Relaxed surfaces of Cs2PdI6O18 (R-3)

Miller indices refer to the conventional cell with roughly a = 11.7 Å, c = 11.7 Å. A slab's termination, or an adsorbate's site, needn't be the most stable one. Unless it was free, the lattice is the bulk crystal's, which may come from another functional.

A (10-11) slab (2 Cs, 6 I, 18 O and 1 Pd atoms), relaxed in r2SCAN with the first 7 atoms held:
27
Lattice="7.7917 0 0 -0.9634 7.7319 0 0 0 22.5402" pbc="T T F"
I 2.109 7.269 10.033
O 3.964 1.045 10.459
O 6.217 6.992 10.865
Pd 4.901 5.55 11.27
O 3.586 4.108 11.675
O 6.802 2.323 12.081
I -0.098 3.831 12.507
O 7.039 3.099 7.981
O 6.134 7.464 8.174
O 1.953 7.432 8.275
Cs 2.869 3.123 8.585
I 6.91 4.792 8.553
O 0.581 4.945 9.578
I 7.015 0.716 9.662
O 0.932 1.188 9.929
O 5.657 4.346 9.875
O 3.63 6.136 9.852
O 2.042 2.18 12.611
O 6.173 4.964 12.689
O 4.146 6.754 12.665
I 3.751 2.652 12.878
O 1.43 6.155 12.962
Cs 0.105 0.245 13.955
I 2.892 6.308 13.987
O 0.058 3.668 14.266
O 3.669 3.636 14.367
O 3.727 0.269 14.559

A (10-11) slab with H2O added as an adsorbate (2 Cs, 2 H, 6 I, 19 O and 1 Pd atoms), relaxed in r2SCAN with the first 14 atoms held:
30
Lattice="7.7917 0 0 -0.9634 7.7319 0 0 0 22.5402" pbc="T T F"
O 7.039 3.099 6.731
O 6.134 7.464 6.924
O 1.953 7.432 7.025
Cs 2.869 3.123 7.335
I 6.91 4.792 7.303
O 0.581 4.945 8.328
I 7.015 0.716 8.412
O 5.657 4.346 8.625
O 3.63 6.136 8.602
O 0.932 1.188 8.679
I 2.109 7.269 8.783
O 3.964 1.045 9.209
O 6.217 6.992 9.615
Pd 4.901 5.55 10.02
O 3.597 4.058 10.32
O 6.687 2.256 10.835
I -0.165 3.738 11.24
O 1.95 2.201 11.271
O 6.162 4.927 11.445
O 4.129 6.752 11.403
I 3.666 2.643 11.572
O 1.46 5.984 11.636
Cs 0.154 0.128 12.68
I 2.85 6.306 12.726
O -0.03 3.541 13.015
O 3.545 3.657 13.043
O 3.548 0.297 13.156
H 0.574 4.777 13.918
O 0.93 5.556 14.432
H 1.252 5.183 15.258

A (10-11) slab (2 Cs, 6 I, 18 O and 1 Pd atoms), relaxed in r2SCAN with the first 14 atoms held:
27
Lattice="7.7917 0 0 -0.9634 7.7319 0 0 0 22.5402" pbc="T T F"
O 7.039 3.099 6.731
O 6.134 7.464 6.924
O 1.953 7.432 7.025
Cs 2.869 3.123 7.335
I 6.91 4.792 7.303
O 0.581 4.945 8.328
I 7.015 0.716 8.412
O 5.657 4.346 8.625
O 3.63 6.136 8.602
O 0.932 1.188 8.679
I 2.109 7.269 8.783
O 3.964 1.045 9.209
O 6.217 6.992 9.615
Pd 4.901 5.55 10.02
O 3.598 4.052 10.293
O 6.668 2.259 10.783
O 1.987 2.174 11.291
I -0.179 3.725 11.274
O 6.146 4.928 11.449
O 4.122 6.73 11.432
I 3.692 2.659 11.567
O 1.428 5.993 11.76
Cs 0.115 0.178 12.667
I 2.878 6.288 12.771
O -0.073 3.482 13.026
O 3.568 3.727 13.003
O 3.605 0.274 13.237
